Relaxed surfaces of Mg8BaZn15S24 (P1)

Miller indices refer to the conventional cell with roughly a = 9.2 Å, b = 11.6 Å, c = 9.2 Å, alpha = 90.0°, beta = 93.6°, gamma = 90.0°. A slab's termination, or an adsorbate's site, needn't be the most stable one. Unless it was free, the lattice is the bulk crystal's, which may come from another functional.

A (11-1) slab (2 Ba, 16 Mg, 48 S and 30 Zn atoms), relaxed in r2SCAN with the first 32 atoms held:
96
Lattice="12.7426 0 0 -6.34 13.6031 0 0 0 25.9595" pbc="T T F"
Zn 3.19 3.981 11.947
S 8.831 6.174 11.939
S 6.043 10.744 11.945
S -0.819 3.903 11.978
S 5.545 3.897 11.97
Zn 9.561 3.951 11.979
Mg 0.009 6.224 11.993
Mg 6.377 6.223 11.996
Zn -3.103 10.697 12.001
S -0.684 10.67 11.986
Mg -0.129 13.117 11.981
Mg 6.565 13.106 11.989
S 2.273 13.42 11.999
S 2.482 6.241 12.056
Ba 3.117 10.64 12.084
S -3.726 12.988 12.169
S 2.33 2.812 13.791
Zn -3.17 7.311 13.84
Zn 9.539 0.649 13.94
Zn -0.029 2.827 13.913
Zn 6.393 2.841 13.907
S 8.735 2.819 13.851
S -3.864 9.557 13.925
Zn 6.532 9.63 13.921
S 11.905 0.616 13.977
Zn 3.206 0.654 14.028
S -0.831 7.341 14.021
S 5.535 7.473 13.965
Zn -0.113 9.573 14.036
S 5.541 0.659 14.052
Zn 3.191 7.295 14.059
S 2.146 9.317 14.481
S 2.402 6.077 7.874
S 8.752 6.267 7.888
S -0.804 10.8 8.04
S -3.979 13.092 8.028
S 2.433 13.055 7.971
S -0.821 3.918 8.076
S 5.603 3.935 8.08
S 5.633 10.753 8.084
Zn 3.43 11.093 8.393
Zn 3.427 4.214 8.531
Zn 9.771 4.382 8.522
Zn 0.274 5.832 8.507
Zn 6.636 5.885 8.522
Zn 0.291 12.701 8.522
Zn -2.937 11.195 8.556
Zn 6.633 12.698 8.566
S 2.272 9.465 9.472
Mg 3.193 7.255 9.826
S 5.609 0.64 9.905
Mg 9.534 0.683 9.919
Mg -3.169 7.361 9.886
S -0.71 7.357 9.938
Zn -0.029 9.62 9.862
Zn 6.495 9.651 9.936
Mg 3.16 0.58 10.039
S 12.01 0.617 10.003
Zn -0.04 2.88 9.985
Zn 6.367 2.879 9.985
S 8.729 2.981 10.003
S 5.667 7.417 9.959
S -3.878 9.695 10.015
S 2.339 2.893 10.057
S 8.7 6.27 15.721
S 5.606 10.865 15.696
S -0.721 3.989 15.818
S 5.621 4.019 15.776
Mg 9.548 4.017 15.808
Zn 6.384 6.264 15.812
Mg 3.165 3.893 15.883
S -0.742 10.811 15.924
Zn -0.026 13.049 15.94
S -4.005 13.097 15.875
S 2.368 13.136 15.867
Zn 6.364 13.093 15.904
S 2.407 6.196 15.971
Zn -0.021 6.255 15.992
Mg -3.207 10.718 16.066
Mg 3.189 10.809 16.149
Zn 9.789 0.969 17.323
Zn 3.433 0.835 17.377
Mg 0.246 2.464 17.428
Mg 6.581 2.486 17.371
Zn 3.485 7.637 17.41
Mg 0.442 9.202 17.367
Mg 6.466 9.486 17.479
S 5.693 7.229 17.831
S 5.573 0.41 17.904
S 11.885 0.408 17.868
S 2.522 2.799 17.949
S 8.859 2.948 17.904
S -0.635 7.197 17.957
S -4.08 9.886 18.131
S 2.677 9.598 18.175
Ba 9.197 7.019 18.574

A (-111) slab (2 Ba, 16 Mg, 48 S and 30 Zn atoms), relaxed in r2SCAN with the first 32 atoms held:
96
Lattice="12.7426 0 0 6.3574 13.6097 0 0 0 25.9337" pbc="T T F"
S 2.313 4.051 11.822
Zn 6.366 4.002 11.934
S 8.73 3.997 11.874
Zn 12.707 3.981 11.922
S 14.912 10.321 11.924
Zn 3.167 6.227 11.996
S 5.53 6.202 12.037
Zn 9.539 6.214 11.954
S 11.893 6.192 12.039
Zn 6.493 10.735 11.976
Zn 12.627 10.685 11.951
S 18.741 12.998 11.987
S 8.841 10.787 12.07
Zn 9.594 13.023 12.056
S 12.014 12.996 12.071
Ba 15.814 13.066 12.146
S 11.973 2.738 13.798
Mg 3.141 2.875 13.788
Zn 12.872 0.541 13.94
S 5.589 2.87 13.852
S 8.679 7.225 13.889
Zn 6.32 7.338 13.937
Zn 12.742 7.341 13.922
S 15.084 7.281 13.913
S 5.633 9.598 13.874
S 11.979 9.564 13.908
S 2.476 0.508 14.005
Zn 6.227 0.613 14.047
Mg 9.539 2.977 13.973
Mg 9.55 9.504 13.988
Mg 15.916 9.534 13.967
S 8.486 0.87 14.491
S 8.75 3.994 7.928
S 5.663 6.308 7.928
S 11.998 12.999 7.898
S 18.462 13.061 7.949
S 2.33 3.738 7.957
S 12.096 6.288 7.968
S 15.103 10.62 8.05
S 8.679 10.568 8.105
Mg 16.122 12.772 8.22
Mg 3.395 5.822 8.372
Mg 9.786 6.055 8.407
Mg 9.736 12.656 8.433
Zn 12.975 4.308 8.535
Zn 6.629 4.375 8.511
Zn 6.563 11.097 8.6
Zn 12.968 11.093 8.552
S 8.682 0.786 9.604
Zn 9.498 2.955 9.839
Mg 6.255 0.622 9.89
Mg 12.872 0.626 9.934
Zn 3.162 2.895 9.932
Zn 15.871 9.567 9.949
S 11.885 2.901 10.003
S 5.53 2.979 9.992
S 15.214 7.306 10.029
Mg 6.306 7.395 9.996
Mg 12.751 7.39 10.02
S 11.849 9.689 10.004
S 2.596 0.605 10.118
S 8.782 7.434 10.122
S 5.506 9.718 10.097
Zn 9.483 9.684 10.076
S 2.377 4.041 15.784
Mg 12.693 3.995 15.799
Zn 3.117 6.226 15.845
S 11.87 6.313 15.848
S 18.206 13.091 15.783
S 5.505 6.294 15.871
Zn 9.501 6.323 15.933
Mg 6.354 10.796 15.942
S 8.819 10.803 15.931
S 15.167 10.84 15.935
Mg 6.343 3.957 15.978
S 8.851 4.082 16.036
Mg 12.677 10.81 15.95
S 11.884 13.13 16.001
Zn 9.528 13.107 16.055
Zn 15.848 13.125 16.139
Zn 12.933 0.798 17.309
Zn 6.559 7.749 17.3
Zn 12.931 7.733 17.295
Zn 16.142 9.274 17.345
Zn 6.685 0.969 17.427
Zn 9.799 2.499 17.425
Zn 9.786 9.323 17.383
S 15.096 7.313 17.777
S 8.716 7.396 17.821
S 12.032 2.813 17.851
S 5.527 9.641 17.921
S 11.939 9.626 17.945
S 2.228 0.273 17.98
S 5.698 2.869 18.005
S 8.834 0.564 18.086
Ba 2.793 3.124 18.593

A (10-1) slab (2 Ba, 16 Mg, 48 S and 30 Zn atoms), relaxed in r2SCAN with the first 48 atoms held:
96
Lattice="11.7859 0 0 -0.0094 12.7426 0 0 0 27.3835" pbc="T T F"
S 7.492 4.185 11.121
S 0.339 4.13 11.222
S 3.865 4.01 11.325
Zn 7.792 6.471 11.326
S 3.823 10.416 11.277
Zn 3.906 0.032 11.375
Zn 3.91 6.353 11.363
Mg 0.065 6.532 11.358
Mg 0.055 12.581 11.37
Zn 7.819 12.604 11.373
S 7.818 10.256 11.48
S 0.045 10.129 11.585
S 5.894 0.72 12.449
S 9.783 0.358 12.513
S 2.022 0.839 12.536
Zn 2.03 3.205 12.487
Mg 5.79 3.18 12.498
S 5.843 7.116 12.462
Mg 5.749 9.546 12.5
S 9.734 7.085 12.585
S 2.092 7.203 12.579
Zn 2.074 9.538 12.561
Zn 9.763 9.504 12.585
Ba 9.76 3.284 12.684
S 2.043 4.014 14.718
S 2.11 10.431 14.699
Zn 2.008 0.038 14.751
Mg 5.893 0.021 14.816
Zn 2.015 6.378 14.772
Mg 5.887 6.39 14.813
S 5.813 10.31 14.792
S 9.737 10.265 14.821
Zn 9.796 12.612 14.781
S 5.935 3.916 14.859
Zn 9.809 6.514 14.909
S 9.811 4.256 15.422
S 11.779 0.77 15.755
Mg 0.11 9.601 15.815
S 7.959 0.865 15.897
Zn 3.924 3.207 15.895
S 0.076 7.154 15.868
Zn 3.909 9.578 15.937
Zn 7.749 9.57 15.87
S 3.864 0.852 15.957
Mg 0.11 3.204 16.026
S 3.868 7.216 15.96
S 7.867 7.231 16.011
Zn 7.85 3.209 16.068
S 5.836 3.75 7.814
S 2.089 3.936 7.76
S 2.009 10.287 7.92
S 9.746 3.909 7.973
S 5.896 10.186 8.023
S 9.737 10.314 8.059
Zn 1.982 6 8.525
Zn 1.985 12.392 8.542
Mg 5.872 12.481 8.473
Mg 5.912 5.978 8.56
Zn 9.809 6.028 8.566
Zn 9.801 12.434 8.615
Mg 0.097 3.241 8.942
Zn 7.764 3.243 8.968
Zn 3.915 3.265 9.017
S 0.009 7.117 8.975
Zn 3.913 9.593 9.033
S 0.025 0.73 9.078
S 7.931 7.22 9.118
Mg 0.01 9.591 9.116
S 3.842 0.843 9.163
S 7.917 0.823 9.216
S 3.863 7.164 9.16
Zn 7.826 9.629 9.165
S 7.773 10.436 18.036
Zn 7.785 0.048 18.131
Mg 0.107 0.059 18.134
S 3.838 4.031 18.111
S 0.151 10.358 18.129
S 3.869 10.417 18.112
Zn 3.939 0.081 18.225
Zn 3.908 6.448 18.236
S 7.899 3.978 18.317
Mg 11.73 6.441 18.278
Zn 7.914 6.458 18.301
S 0.038 3.89 18.406
Mg 5.847 9.206 18.65
Zn 2.02 9.225 18.676
Zn 9.815 2.813 18.795
Zn 2.016 2.855 18.828
Mg 5.839 2.935 18.897
S 5.891 0.642 19.32
S 9.775 0.624 19.287
S 5.88 6.974 19.333
S 2.064 0.737 19.41
S 2.025 7.143 19.386
S 9.756 7.068 19.474
Ba 9.801 9.918 20.131
